Relaxed surfaces of AgCuHgGeS4 (I-4)

Miller indices refer to the conventional cell with roughly a = 5.6 Å, c = 10.7 Å. A slab's termination, or an adsorbate's site, needn't be the most stable one. Unless it was free, the lattice is the bulk crystal's, which may come from another functional.

A (001) slab (3 Ag, 3 Cu, 3 Ge, 3 Hg and 12 S atoms), relaxed in r2SCAN+rVV10 with the first 10 atoms held:
24
Lattice="5.6096 0 0 0 5.6096 0 0 0 30.4928" pbc="T T F"
Cu 0 0 12.564
Ag 2.805 2.805 12.564
S 1.154 1.445 13.887
S 4.456 4.165 13.887
Hg 2.805 0 15.246
Ge 0 2.805 15.246
S 4.25 1.651 16.606
S 1.36 3.959 16.606
Ag 0 0 17.929
Cu 2.805 2.805 17.929
Ag 0 0 8.143
S 1.816 1.445 8.477
S 3.794 4.164 8.477
Hg 0 2.805 9.795
Ge 2.805 0 9.887
S 4.172 1.16 11.24
S 1.438 4.45 11.24
S 1.63 1.358 19.251
S 3.98 4.251 19.251
Ge 2.805 0 20.599
Hg 0 2.805 20.711
S 3.95 1.303 22.046
S 1.66 4.307 22.046
Cu 0 0 22.157

A (001) slab (3 Ag, 3 Cu, 3 Ge, 3 Hg and 12 S atoms), relaxed in r2SCAN+rVV10 with the first 8 atoms held:
24
Lattice="5.6096 0 0 0 5.6096 0 0 0 29.1332" pbc="T T F"
S 4.25 1.651 12.564
S 1.36 3.959 12.564
Ag 0 0 13.887
Cu 2.805 2.805 13.887
S 1.651 1.36 15.209
S 3.959 4.25 15.209
Ge 2.805 0 16.569
Hg 0 2.805 16.569
S 3.614 0.649 7.462
S 1.996 4.961 7.462
Cu 0 0 8.437
Ag 2.805 2.805 8.359
S 1.125 1.484 9.833
S 4.484 4.126 9.833
Hg 2.805 0 11.131
Ge 0 2.805 11.217
S 4.149 1.165 17.94
S 1.461 4.444 17.94
Cu 0 0 19.227
Ag 2.805 2.805 19.301
S 1.023 1.549 20.549
S 4.587 4.061 20.549
Hg 2.805 0 21.719
Ge 0 2.805 22.128

A (101) slab (6 Ag, 6 Cu, 6 Ge, 6 Hg and 24 S atoms), relaxed in r2SCAN+rVV10 with the first 20 atoms held:
48
Lattice="6.6715 0 0 -1.9548 10.1796 0 0 0 29.3133" pbc="T T F"
S 3.372 3.348 11.521
S -0.941 8.438 11.521
Hg 0.977 2.638 12.171
Hg 3.336 7.728 12.171
S -0.202 4.778 13.004
S 2.156 9.867 13.004
Cu 4.313 4.184 13.414
Cu 0 9.274 13.414
S 0.769 0.915 14.082
S 3.127 6.005 14.082
Ge 5.291 0.64 14.657
Ge 0.977 5.73 14.657
S 4.284 2.605 15.049
S -0.029 7.695 15.049
Ag 1.955 2.186 15.899
Ag 4.313 7.275 15.899
S 1.014 4.441 16.492
S 3.372 9.531 16.492
Hg 5.291 3.731 17.142
Hg 0.977 8.821 17.142
S 4.575 8.864 7.888
S 2.056 3.992 7.988
Hg 2.828 1.793 8.237
S 5.335 5.052 8.83
Cu 0.125 3.427 9.04
Cu 2.799 8.25 8.971
S 1.142 9.776 9.032
Ge -1.105 9.627 9.623
Ge 3.366 4.733 9.725
S -0.064 1.499 10.133
S 2.175 6.575 10.213
Ag -0.28 6.071 10.817
Ag 4.22 1.043 10.873
S 4.051 5.831 17.921
S 1.797 0.815 18.026
Cu 6.29 0.222 18.363
Cu 1.909 5.197 18.475
S 0.686 7.069 19.014
S 5.14 2.033 19.119
Ge 2.957 1.92 19.646
Ge 5.209 6.624 19.67
S 4.058 8.643 19.884
S 2.085 3.81 20.242
Ag -0.357 3.764 20.484
Ag 1.661 8.699 20.552
Hg -0.965 9.797 21.066
S 2.998 0.693 21.628
S 5.198 5.668 21.558

A (103) slab (4 Ag, 4 Cu, 4 Ge, 4 Hg and 16 S atoms), relaxed in r2SCAN+rVV10 with the first 12 atoms held:
32
Lattice="5.6096 0 0 -2.8048 9.9789 0 0 0 26.2345" pbc="T T F"
S 1.651 6.203 11.157
Cu 2.805 8.132 11.496
S 1.36 9.816 11.991
Hg 0 1.96 12.25
S 3.959 3.91 12.619
Ag 0 5.767 13.003
S -1.36 7.87 13.231
Ge 0 9.574 13.757
S 1.651 1.473 14.173
Cu 2.805 3.402 14.511
S 1.36 5.086 15.006
Hg 2.805 7.209 15.265
S 1.444 7.442 7.318
S 4.565 1.067 7.791
Ge 2.379 9.057 8.357
S 4.02 4.521 8.872
Cu -0.296 2.707 9.055
Hg 0.013 6.389 9.057
S -1.54 8.708 9.679
Ag 3.09 0.567 9.753
S 1.544 2.545 10.255
Ge 2.812 4.351 10.749
S 1.198 9.206 15.624
S 4.396 3.098 16.125
Ag 0.294 0.876 16.307
Ge 0.044 4.856 16.834
S -1.093 6.803 17.212
Cu -0.407 8.968 17.154
Hg 2.793 2.16 17.692
Ag 2.75 5.715 18.335
S 1.432 0.4 18.488
S 0.946 4.275 18.734
